Relaxed structures from a DFT study of these cases:
- a C vacancy near the interface of SiO2 on the polar faces of 4H-SiC
- a C vacancy with 4 N in place of 4 Si beside it near the interface of SiO2 on the polar faces of 4H-SiC

They can include metastable forms and reference structures, such as a clean host or a free molecule. Learned potentials proposed many of the starting structures, and made any amorphous part.

A periodic cell (C90H8N4O63Si116, charge +2), relaxed in r2SCAN:
281
Lattice="11.0972 0 0 -0.4268 11.089 0 -0.8096 0.6209 25.9901" pbc="T T T"
C 4.054 4.636 0.525
C 3.163 7.628 0.649
C 4.93 1.633 0.663
C 6.151 6.866 0.725
C 8.269 9.031 0.719
C 10.843 0.116 0.785
C 7.957 1.045 0.758
C 1.878 2.384 0.786
C 10.007 3.054 0.815
C 7.029 3.895 0.805
C 0.967 5.305 0.758
C 9.182 6.073 0.843
C 0.178 8.291 0.837
C 5.3 9.816 0.805
C 2.31 10.564 0.782
Si 3.622 2.899 1.236
Si 2.75 5.855 1.187
Si 5.73 5.135 1.306
Si 4.87 8.085 1.348
Si 7.031 10.323 1.278
Si 1.448 0.662 1.393
Si 6.59 2.178 1.356
Si 0.599 3.582 1.406
Si 8.735 4.321 1.412
Si 7.847 7.326 1.368
Si 1.891 8.821 1.362
Si 9.975 9.504 1.392
Si 4.028 11.044 1.367
Si 9.629 1.368 1.514
Si -0.229 6.588 1.465
C 3.614 2.898 3.185
C 5.723 5.118 3.222
C 2.75 5.845 3.166
C 7.029 10.313 3.213
C 1.457 0.669 3.287
C 6.588 2.155 3.26
C 0.615 3.608 3.302
C 8.731 4.359 3.3
C -0.223 6.572 3.329
C 7.869 7.322 3.264
C 4.872 8.076 3.251
C 1.9 8.807 3.268
C 9.993 9.524 3.289
C 4.028 11.037 3.263
C 9.594 1.391 3.365
Si 3.171 1.179 3.849
Si 5.304 3.397 3.84
Si 2.338 4.126 3.838
Si 6.169 0.428 3.853
Si 8.291 2.635 3.908
Si 10.441 4.844 3.927
Si 7.432 5.598 3.88
Si 4.447 6.345 3.854
Si 1.496 7.072 3.885
Si 9.577 7.806 3.912
Si 6.587 8.575 3.856
Si 3.601 9.31 3.879
Si 0.61 10.027 3.904
Si 8.718 10.752 3.92
Si 0.202 1.895 3.951
C 6.161 0.42 5.772
C 3.172 1.17 5.779
C 0.191 1.89 5.844
C 8.278 2.63 5.817
C 5.306 3.392 5.761
C 2.347 4.118 5.78
C 10.441 4.841 5.82
C 7.435 5.597 5.788
C 4.457 6.352 5.782
C 1.5 7.074 5.798
C 9.58 7.808 5.802
C 6.583 8.575 5.771
C 3.604 9.32 5.809
C 0.614 10.032 5.815
C 8.707 10.757 5.816
Si 6.558 2.143 6.34
Si 4.033 11.049 6.325
Si 1.471 0.664 6.442
Si 9.56 1.391 6.427
Si 3.622 2.881 6.353
Si 0.643 3.619 6.426
Si 8.717 4.362 6.415
Si 5.729 5.117 6.409
Si 2.77 5.838 6.428
Si -0.219 6.579 6.405
Si 7.86 7.334 6.391
Si 4.887 8.082 6.409
Si 1.901 8.806 6.427
Si 9.997 9.531 6.426
Si 7.005 10.28 6.427
C 9.52 1.402 8.305
C 6.317 2.047 8.306
C 3.798 2.684 8.34
C 0.701 3.604 8.307
C 8.699 4.321 8.299
C 5.721 5.103 8.328
C 2.785 5.786 8.33
C -0.21 6.585 8.28
C 7.845 7.346 8.267
C 4.865 8.137 8.314
C 1.949 8.84 8.327
C 9.991 9.55 8.311
C 6.967 10.31 8.349
N 4.085 11.256 8.287
C 1.503 0.671 8.364
C 4.892 1.676 8.448
Si 10.056 3.101 8.893
Si 6.936 3.79 8.916
Si 9.141 6.12 8.862
Si 6.153 6.851 8.932
Si 0.189 8.325 8.938
Si 8.269 9.063 8.94
Si -0.682 11.275 8.947
Si 7.788 0.949 8.989
Si 1.999 2.385 9.007
Si 4.055 4.512 9.003
Si 1.056 5.344 8.956
Si 3.193 7.548 8.964
Si 5.276 9.865 9.008
Si 2.383 10.576 9.002
C 10.084 3.115 10.74
C 9.129 6.148 10.701
C 7.001 3.627 10.802
C 6.125 6.768 10.803
C 3.176 7.541 10.848
C 0.169 8.33 10.813
C 8.213 9.123 10.821
C -0.609 11.319 10.816
C 7.789 1.121 10.934
C 2.072 2.546 10.948
C 3.912 4.438 10.944
C 1.023 5.373 10.851
C 5.104 9.881 10.935
C 2.548 10.524 10.909
Si 8.748 4.356 11.127
Si 1.59 0.731 11.435
Si 5.731 4.971 11.418
Si -0.282 6.588 11.434
Si 7.835 7.316 11.426
Si 1.898 8.791 11.449
Si 9.994 9.589 11.428
Si 9.614 1.471 11.501
N 6.88 2.244 11.505
Si 0.616 3.662 11.504
Si 2.728 5.83 11.502
Si 4.866 8.036 11.506
Si 6.914 10.39 11.49
N 3.394 3.094 11.586
N 3.949 10.71 11.575
C 8.733 4.37 12.842
C 6.655 2.206 13.057
C 3.998 10.929 13.133
C 1.458 0.687 13.245
C 3.516 2.968 13.176
C 5.807 5.094 13.248
C -0.306 6.556 13.324
C 7.877 7.291 13.306
C 1.859 8.799 13.3
C 9.999 9.586 13.282
C 7.006 10.298 13.341
C 0.54 3.652 13.424
C 2.758 5.879 13.386
C 4.909 8.048 13.422
C 9.59 1.478 13.453
Si 5.313 3.394 13.74
Si 6.137 0.472 13.773
Si 3.172 1.157 13.77
Si 7.617 5.453 13.814
Si 8.346 2.901 13.873
Si 10.175 4.818 13.888
Si 4.537 6.288 13.929
Si 1.397 7.089 13.933
Si 9.577 7.839 13.868
Si 0.614 10.06 13.885
Si 8.716 10.81 13.947
Si 0.24 1.9 14.011
Si 2.221 4.211 14.031
Si 6.644 8.545 13.994
Si 3.541 9.208 14.022
C 8.681 4.425 15.165
O 5.964 0.645 15.383
O 3.054 1.049 15.42
O 5.395 3.488 15.393
H 1.229 7.177 15.378
O 4.819 6.084 15.531
O 9.534 7.982 15.489
O 0.723 10.249 15.515
O 0.524 1.691 15.649
O 1.977 4.451 15.648
O 6.994 8.597 15.613
O 3.331 8.944 15.637
O 8.721 10.562 15.569
Si 1.654 0.578 16.167
H 8.643 4.452 16.25
Si 8.495 9.052 16.15
Si 5.18 4.756 16.411
Si 6.177 0.801 16.997
O 2.505 6.7 17.049
H 10.433 1.726 17.102
Si 2.424 5.088 17.087
Si 3.082 8.219 17.099
O 7.441 1.786 17.229
O 3.889 4.445 17.328
O 6.317 5.082 17.503
O 6.017 10.41 17.628
O 4.869 1.491 17.678
O 8.828 9.015 17.699
O 4.539 8.177 17.769
O 1.375 11.508 17.761
O 9.992 1.464 17.921
O 2.048 9.049 18.024
Si 8.592 2.131 18.33
O 1.533 4.58 18.332
O 8.757 3.754 18.453
Si 5.617 9.1 18.523
O 8.987 6.486 18.625
Si 8.439 7.995 18.895
O 6.825 8.097 18.91
Si 1.516 10.312 18.896
Si 4.553 2.212 19.109
Si 5.905 5.002 19.119
O 2.99 2.587 19.279
O 5.483 3.476 19.398
Si 8.725 5.074 19.404
H 4.862 5.955 19.486
O 0.09 10.073 19.612
O 8.128 1.449 19.728
Si 1.888 3.693 19.662
O 4.99 9.62 19.902
O 7.233 5.247 20.008
O 2.57 10.604 20.109
O 4.985 1.163 20.246
O 0.521 2.995 20.18
O 9.092 8.574 20.24
O 9.789 4.867 20.596
Si 4.114 10.755 20.617
Si -0.984 9.709 20.774
O 2.429 4.64 20.892
Si 8.652 1.164 21.231
Si -0.536 3.603 21.264
O 9.242 10.986 21.26
O 9.5 2.474 21.697
O 1.057 6.703 21.768
O -0.212 9.043 22.043
O 7.348 0.926 22.191
Si 1.634 5.24 22.179
O 4.54 10.649 22.181
O 0.375 4.225 22.48
Si 0.198 7.661 22.749
Si 5.623 11.509 23.043
O 9.973 6.824 23.228
O 2.509 5.481 23.529
O 5.202 1.539 23.826
O 8.829 4.484 24.137
O 1.139 7.943 24.052
O 9.758 2.045 24.337
O 4.142 3.702 24.257
O 5.069 5.996 24.337
O 3.934 8.195 24.295
O 6.68 8.24 24.31
O 6.159 10.651 24.3
O 2.607 1.606 24.399
O 2.399 10.136 24.368
O 8.709 10.378 24.357
O -0.006 11.244 24.358
Si 9.599 5.9 24.491
Si 3.671 5.173 24.612
Si 4.081 2.198 24.75
Si 5.315 7.518 24.837
Si 2.436 8.573 24.775
Si 7.311 9.674 24.842
Si 1.494 11.332 24.92
Si 9.624 11.636 24.898
Si 8.793 3.136 25.063
O -0.09 5.67 25.319
O 7.438 2.152 25.354
O 8.567 6.787 25.391
H 0.98 3.018 25.68
H 6.251 4.508 25.7
H -0.649 8.859 25.731
H 4.46 10.445 25.7

A periodic cell (C90H8N4O63Si116, charge +1, net moment 1 μB), relaxed in r2SCAN:
281
Lattice="11.0972 0 0 -0.4268 11.089 0 -0.8096 0.6209 25.9901" pbc="T T T"
C 4.05 4.636 0.523
C 3.159 7.628 0.648
C 4.926 1.632 0.656
C 6.148 6.866 0.722
C 8.267 9.03 0.718
C 10.838 0.115 0.78
C 7.952 1.044 0.754
C 1.873 2.384 0.781
C 10.003 3.054 0.81
C 7.025 3.896 0.799
C 0.963 5.304 0.759
C 9.177 6.072 0.844
C 0.173 8.29 0.835
C 5.296 9.815 0.8
C 2.304 10.563 0.777
Si 3.616 2.898 1.241
Si 2.747 5.856 1.194
Si 5.728 5.134 1.311
Si 7.026 10.322 1.284
Si 1.444 0.662 1.397
Si 6.587 2.178 1.358
Si 0.595 3.58 1.41
Si 8.729 4.322 1.415
Si 7.843 7.325 1.375
Si 4.868 8.086 1.354
Si 1.885 8.821 1.366
Si 9.972 9.503 1.398
Si 4.024 11.043 1.37
Si 9.623 1.367 1.516
Si -0.233 6.587 1.47
C 6.585 2.154 3.247
C 3.61 2.9 3.173
C 5.72 5.118 3.218
C 2.745 5.846 3.161
C 4.869 8.074 3.247
C 7.026 10.312 3.209
C 1.453 0.668 3.281
C 0.609 3.608 3.297
C 8.726 4.36 3.296
C -0.228 6.571 3.33
C 7.865 7.322 3.267
C 1.895 8.807 3.264
C 9.989 9.524 3.29
C 4.024 11.036 3.252
C 9.591 1.389 3.36
Si 5.3 3.392 3.845
Si 2.334 4.125 3.843
Si 6.162 0.43 3.859
Si 3.171 1.179 3.857
Si 8.286 2.634 3.912
Si 10.436 4.842 3.93
Si 7.426 5.596 3.885
Si 4.444 6.343 3.858
Si 1.492 7.074 3.888
Si 9.572 7.806 3.918
Si 6.582 8.577 3.863
Si 3.598 9.311 3.886
Si 0.609 10.029 3.909
Si 8.712 10.753 3.925
Si 0.199 1.893 3.954
C 6.159 0.418 5.746
C 5.304 3.389 5.742
C 3.167 1.173 5.756
C 0.187 1.891 5.844
C 8.277 2.631 5.803
C 2.342 4.12 5.766
C 10.434 4.842 5.822
C 7.429 5.596 5.791
C 4.454 6.348 5.782
C 1.494 7.074 5.799
C 9.575 7.809 5.806
C 6.579 8.576 5.775
C 3.6 9.314 5.79
C 0.613 10.034 5.818
C 8.705 10.757 5.818
Si 1.483 0.672 6.445
Si 9.552 1.397 6.425
Si 6.551 2.134 6.367
Si 3.621 2.876 6.38
Si 0.646 3.62 6.421
Si 8.709 4.353 6.415
Si 5.72 5.099 6.409
Si 2.765 5.831 6.423
Si -0.223 6.578 6.406
Si 7.852 7.333 6.394
Si 4.875 8.086 6.409
Si 1.908 8.81 6.428
Si 9.996 9.536 6.429
Si 6.99 10.293 6.431
Si 4.03 11.051 6.378
C 6.348 2.067 8.247
C 9.512 1.405 8.309
C 3.777 2.717 8.281
C 0.697 3.607 8.31
C 8.693 4.32 8.306
C 5.716 5.095 8.334
C 2.779 5.785 8.334
C -0.219 6.585 8.287
C 7.841 7.345 8.275
C 4.866 8.124 8.321
C 1.939 8.833 8.335
C 9.992 9.55 8.319
C 4.077 11.25 8.274
C 1.485 0.678 8.375
C 6.977 10.308 8.36
N 4.878 1.649 8.631
Si 10.052 3.101 8.885
Si 6.92 3.758 8.917
Si 1.053 5.342 8.945
Si 9.134 6.113 8.858
Si 6.141 6.843 8.921
Si 3.191 7.549 8.949
Si 0.194 8.326 8.928
Si 8.265 9.07 8.933
Si -0.685 11.285 8.938
Si 7.758 0.969 8.98
Si 2.022 2.392 8.995
Si 4.043 4.486 8.993
Si 5.246 9.895 8.988
Si 2.415 10.594 8.983
C 10.075 3.112 10.744
C 9.126 6.141 10.708
C 6.99 3.636 10.809
C 6.121 6.769 10.81
C 0.17 8.33 10.819
C 8.218 9.117 10.828
C -0.619 11.318 10.822
C 7.785 1.107 10.941
C 1.023 5.368 10.853
C 3.176 7.545 10.853
C 2.525 10.545 10.933
C 2.064 2.533 10.953
C 3.915 4.433 10.954
C 5.128 9.888 10.96
Si 8.731 4.348 11.128
Si 1.574 0.725 11.422
Si 5.728 4.963 11.41
Si -0.284 6.583 11.422
Si 7.835 7.314 11.417
Si 1.895 8.794 11.439
Si 9.99 9.587 11.418
Si 9.602 1.464 11.49
N 6.869 2.231 11.521
Si 0.612 3.652 11.491
Si 2.731 5.824 11.49
Si 4.868 8.038 11.493
Si 6.919 10.382 11.475
N 3.379 3.092 11.6
C 3.917 10.602 11.608
C 8.734 4.362 12.85
C 6.646 2.196 13.061
C 1.467 0.67 13.249
C 3.527 2.944 13.169
N 3.994 10.93 13.17
C 5.806 5.093 13.255
C -0.306 6.553 13.325
C 7.873 7.287 13.309
C 1.861 8.803 13.309
C 9.989 9.581 13.284
C 6.987 10.293 13.348
C 0.542 3.645 13.427
C 2.759 5.869 13.39
C 4.905 8.057 13.435
C 9.594 1.471 13.464
Si 5.316 3.395 13.742
Si 6.163 0.478 13.784
Si 3.153 1.155 13.774
Si 7.619 5.448 13.818
Si 8.352 2.896 13.887
Si 10.176 4.812 13.889
Si 4.534 6.279 13.93
Si 1.392 7.074 13.934
Si 9.573 7.832 13.865
Si 0.598 10.052 13.889
Si 0.243 1.896 14.011
Si 2.217 4.2 14.033
Si 6.648 8.536 14
Si 3.524 9.151 14.036
Si 8.712 10.81 13.95
C 8.686 4.426 15.177
O 5.915 0.621 15.38
O 3.07 0.996 15.412
O 5.38 3.48 15.4
H 1.23 7.175 15.379
O 4.807 6.084 15.539
O 9.535 7.976 15.491
O 0.71 10.234 15.524
O 6.991 8.59 15.623
O 8.715 10.556 15.575
O 0.545 1.689 15.655
O 1.974 4.446 15.654
O 3.334 8.964 15.651
Si 8.496 9.044 16.15
Si 1.651 0.559 16.169
H 8.653 4.464 16.261
Si 5.174 4.754 16.411
Si 6.155 0.794 16.998
H 10.423 1.734 17.085
Si 2.42 5.084 17.088
O 2.501 6.7 17.051
Si 3.078 8.214 17.111
O 7.422 1.773 17.219
O 3.885 4.447 17.336
O 6.31 5.08 17.505
O 5.998 10.405 17.628
O 4.849 1.487 17.673
O 8.825 9.007 17.701
O 4.537 8.167 17.771
O 1.382 11.499 17.762
O 9.978 1.464 17.897
O 2.047 9.043 18.034
Si 8.578 2.121 18.32
O 1.528 4.584 18.335
O 8.736 3.742 18.454
Si 5.611 9.095 18.528
O 8.973 6.475 18.623
Si 8.436 7.987 18.895
O 6.821 8.097 18.915
Si 1.511 10.308 18.905
Si 4.54 2.208 19.109
Si 5.895 4.995 19.12
O 2.98 2.587 19.278
O 5.478 3.467 19.393
Si 8.713 5.064 19.405
H 4.852 5.946 19.49
O 0.082 10.07 19.611
O 8.122 1.43 19.715
Si 1.879 3.695 19.666
O 4.976 9.612 19.902
O 7.222 5.241 20.01
O 2.562 10.599 20.117
O 4.977 1.154 20.236
O 0.512 2.992 20.174
O 9.092 8.56 20.239
O 9.782 4.86 20.591
Si 4.108 10.75 20.627
Si -0.989 9.699 20.779
O 2.423 4.638 20.894
Si 8.64 1.155 21.226
Si -0.543 3.598 21.264
O 9.231 10.975 21.251
O 9.49 2.466 21.679
O 1.046 6.694 21.765
O -0.212 9.035 22.039
O 7.334 0.923 22.176
Si 1.629 5.237 22.187
O 4.537 10.648 22.183
O 0.371 4.215 22.475
Si 0.195 7.653 22.758
Si 5.617 11.512 23.053
O 9.966 6.82 23.227
O 2.504 5.479 23.529
O 5.193 1.547 23.815
O 1.142 7.938 24.048
O 8.832 4.479 24.128
O 4.13 3.702 24.246
O 9.751 2.042 24.328
O 5.06 5.999 24.327
O 3.93 8.197 24.291
O 6.67 8.245 24.302
O 8.703 10.379 24.349
O 6.16 10.653 24.297
O -0.011 11.246 24.35
O 2.606 1.599 24.388
O 2.386 10.133 24.358
Si 9.59 5.898 24.497
Si 3.667 5.172 24.622
Si 4.073 2.201 24.756
Si 5.31 7.518 24.841
Si 2.434 8.574 24.784
Si 7.309 9.673 24.849
Si 1.487 11.331 24.922
Si 9.62 11.635 24.901
Si 8.79 3.134 25.065
O 7.435 2.15 25.345
O -0.096 5.68 25.316
O 8.551 6.782 25.387
H 0.972 3.017 25.676
H 6.25 4.511 25.694
H -0.658 8.858 25.73
H 4.458 10.441 25.696

A periodic cell (C90H8N4O63Si116, charge -1, net moment 1 μB), relaxed in r2SCAN:
281
Lattice="11.0972 0 0 -0.4268 11.089 0 -0.8096 0.6209 25.9901" pbc="T T T"
C 4.054 4.618 0.49
C 4.919 1.617 0.622
C 3.165 7.603 0.616
C 10.839 0.087 0.743
C 7.952 1.017 0.714
C 1.873 2.361 0.734
C 0.964 5.279 0.718
C 6.152 6.843 0.683
C 8.266 9.004 0.68
C 2.306 10.536 0.733
C 10.005 3.029 0.77
C 7.026 3.868 0.755
C 9.174 6.042 0.804
C 0.173 8.264 0.786
C 5.296 9.793 0.758
Si 3.613 2.879 1.212
Si 2.747 5.832 1.163
Si 6.587 2.153 1.322
Si 5.733 5.11 1.279
Si 7.846 7.299 1.34
Si 4.871 8.063 1.32
Si 1.885 8.795 1.326
Si 7.025 10.297 1.251
Si 4.023 11.02 1.333
Si 1.446 0.639 1.356
Si 0.596 3.556 1.373
Si 8.728 4.293 1.38
Si -0.234 6.561 1.426
Si 9.973 9.475 1.361
Si 9.621 1.342 1.479
C 3.608 2.877 3.129
C 2.743 5.821 3.111
C 1.451 0.646 3.231
C 6.583 2.127 3.204
C 0.606 3.586 3.248
C 8.724 4.331 3.25
C 5.722 5.092 3.171
C 7.867 7.297 3.22
C 4.871 8.049 3.201
C 1.894 8.782 3.21
C 9.988 9.498 3.239
C 7.025 10.289 3.167
C 4.022 11.012 3.205
C 9.587 1.366 3.311
C -0.232 6.547 3.277
Si 6.157 0.405 3.827
Si 3.169 1.155 3.819
Si 5.299 3.367 3.81
Si 2.331 4.101 3.806
Si 7.43 5.571 3.847
Si 4.443 6.315 3.815
Si 1.488 7.048 3.842
Si 6.585 8.55 3.823
Si 3.596 9.285 3.844
Si 0.193 1.873 3.908
Si 8.282 2.609 3.879
Si 10.431 4.819 3.889
Si 9.573 7.782 3.879
Si 0.608 10.003 3.861
Si 8.717 10.731 3.882
C 6.151 0.39 5.711
C 3.161 1.148 5.704
C 5.301 3.362 5.694
C 2.337 4.096 5.71
C 7.435 5.574 5.736
C 4.453 6.314 5.717
C 1.487 7.048 5.733
C 6.585 8.551 5.721
C 3.598 9.283 5.735
C 0.611 10.006 5.748
C 0.176 1.876 5.78
C 8.27 2.607 5.761
C 10.425 4.822 5.766
C 9.577 7.788 5.758
C 8.716 10.739 5.76
Si 6.542 2.111 6.34
Si 3.616 2.854 6.349
Si 4.876 8.043 6.346
Si 4.011 11.022 6.349
Si 1.464 0.649 6.378
Si 9.551 1.38 6.392
Si 0.637 3.606 6.373
Si 8.705 4.331 6.385
Si 5.73 5.074 6.366
Si 2.757 5.81 6.375
Si -0.225 6.554 6.369
Si 7.857 7.308 6.357
Si 1.901 8.778 6.374
Si 10.003 9.514 6.389
Si 7.009 10.273 6.371
C 6.334 2.039 8.215
C 3.757 2.71 8.236
C 0.681 3.6 8.235
C -0.22 6.558 8.239
C 7.853 7.323 8.229
C 4.875 8.072 8.234
C 1.446 0.657 8.251
C 9.504 1.391 8.269
C 8.688 4.297 8.265
C 5.736 5.072 8.251
C 2.769 5.782 8.252
C 1.927 8.796 8.259
C 10.004 9.529 8.269
C 7.014 10.291 8.27
C 4.041 11.197 8.262
N 4.858 1.621 8.596
Si 9.14 6.086 8.829
Si 5.298 9.828 8.808
Si 7.753 0.957 8.949
Si 1.976 2.354 8.912
Si 10.053 3.09 8.861
Si 6.907 3.739 8.902
Si 1.066 5.318 8.905
Si 6.158 6.802 8.887
Si 3.19 7.532 8.902
Si 0.195 8.292 8.897
Si 8.292 9.044 8.89
Si 2.29 10.556 8.92
Si -0.696 11.27 8.916
Si 4.057 4.523 8.962
N 2.021 10.448 10.645
C 1.792 2.335 10.734
C 10.077 3.114 10.714
C 9.145 6.119 10.671
C 5.414 9.705 10.696
C 6.994 3.629 10.798
C 4.051 4.704 10.75
C 1.056 5.343 10.807
C 6.194 6.77 10.775
C 3.178 7.612 10.799
C 0.175 8.276 10.784
C 8.297 9.086 10.782
C -0.7 11.288 10.807
C 7.779 1.108 10.92
Si 8.734 4.335 11.11
Si 1.5 0.665 11.405
Si 5.718 4.968 11.394
Si 2.79 5.796 11.437
Si -0.259 6.546 11.395
Si 7.876 7.307 11.387
Si 4.899 7.954 11.445
Si 1.873 8.838 11.37
Si 10.02 9.552 11.391
Si 7.085 10.363 11.449
C 4.618 10.528 11.422
Si 9.589 1.47 11.463
N 6.834 2.231 11.532
Si 0.67 3.614 11.461
N 4.103 11.085 12.301
C 8.771 4.38 12.828
C 6.677 2.235 13.138
C 1.528 0.69 13.283
C 5.819 5.107 13.254
C -0.266 6.56 13.299
C 7.905 7.299 13.281
C 1.9 8.862 13.254
C 10.02 9.575 13.258
C 7.013 10.31 13.316
C 9.603 1.477 13.423
C 0.591 3.639 13.407
C 2.791 5.883 13.351
C 4.918 8.098 13.387
C 4.03 11.091 13.728
Si 7.638 5.453 13.792
Si 9.606 7.831 13.846
Si 8.38 2.918 13.864
C 3.585 2.986 13.88
Si 5.324 3.432 13.922
Si 10.232 4.811 13.858
Si 4.551 6.301 13.905
Si 1.452 7.105 13.868
Si 0.623 10.075 13.889
Si 8.75 10.81 13.918
Si 6.263 0.552 13.96
Si 0.251 1.893 13.978
Si 6.666 8.55 13.956
Si 2.279 4.207 14.092
Si 3.543 9.227 14.092
Si 3.147 1.289 14.161
C 8.748 4.443 15.147
H 1.307 7.251 15.315
O 5.793 3.676 15.546
O 4.806 6.17 15.535
O 9.529 7.966 15.481
O 0.593 10.177 15.547
O 6.308 0.724 15.561
O 6.984 8.611 15.595
O 8.736 10.551 15.551
O 0.401 1.645 15.651
O 1.795 4.647 15.663
O 3.297 8.923 15.682
O 2.903 0.911 15.758
Si 8.492 9.043 16.123
H 8.715 4.478 16.233
Si 1.439 0.498 16.272
Si 5.228 4.884 16.455
H 10.397 1.849 17.079
Si 2.396 5.143 17.07
Si 6.27 0.897 17.151
O 3.866 4.471 17.246
O 2.499 6.755 17.167
Si 3.079 8.257 17.153
O 7.455 1.937 17.439
O 4.897 1.557 17.725
O 6.233 5.322 17.654
O 8.781 9.018 17.695
O 4.556 8.258 17.788
O 6.072 10.505 17.8
O 1.082 11.472 17.882
O 10.044 1.63 17.955
O 2.085 9.116 18.105
O 1.538 4.627 18.349
Si 8.657 2.249 18.449
O 8.776 3.864 18.608
Si 5.592 9.17 18.597
O 8.96 6.57 18.763
Si 8.391 8.078 18.946
O 6.782 8.16 19.011
Si 1.456 10.326 18.977
Si 4.53 2.288 19.13
Si 5.843 5.122 19.239
O 2.952 2.608 19.291
O 5.41 3.582 19.45
Si 8.685 5.173 19.549
Si 1.871 3.741 19.663
H 4.795 6.035 19.69
O 0.076 9.985 19.734
O 8.23 1.493 19.819
O 4.889 9.655 19.954
O 7.183 5.317 20.138
O 0.484 3.091 20.205
O 2.508 10.712 20.174
O 4.967 1.233 20.272
O 8.982 8.697 20.307
O 9.753 4.966 20.744
Si 4.064 10.836 20.653
O 2.444 4.67 20.899
Si 10.076 9.731 20.881
Si 8.7 1.222 21.328
Si -0.536 3.685 21.329
O 9.303 11.058 21.392
O 9.518 2.55 21.778
O 1.048 6.731 21.752
O -0.282 9.03 22.138
O 7.365 0.971 22.233
Si 1.661 5.285 22.181
O 4.521 10.723 22.206
O 0.419 4.266 22.526
Si 0.174 7.634 22.775
Si 5.63 11.547 23.067
O 9.952 6.777 23.202
O 2.541 5.564 23.509
O 5.234 1.589 23.844
O 8.828 4.437 24.087
O 1.12 7.899 24.067
O 4.045 3.688 24.192
O 2.618 1.548 24.338
O 9.773 2.013 24.309
O 5.089 5.963 24.305
O 3.928 8.15 24.256
O 6.668 8.23 24.259
O 2.383 10.086 24.315
O 8.698 10.357 24.315
O 6.152 10.637 24.284
O -0.008 11.209 24.315
Si 9.581 5.854 24.467
Si 3.673 5.172 24.602
Si 4.055 2.196 24.736
Si 5.319 7.491 24.809
Si 2.436 8.534 24.762
Si 7.305 9.654 24.82
Si 1.492 11.289 24.883
Si 9.627 11.602 24.873
Si 8.799 3.1 25.034
O 7.451 2.113 25.305
O -0.102 5.644 25.278
O 8.532 6.736 25.344
H 0.975 2.998 25.63
H 6.255 4.483 25.651
H -0.659 8.834 25.681
H 4.457 10.417 25.655
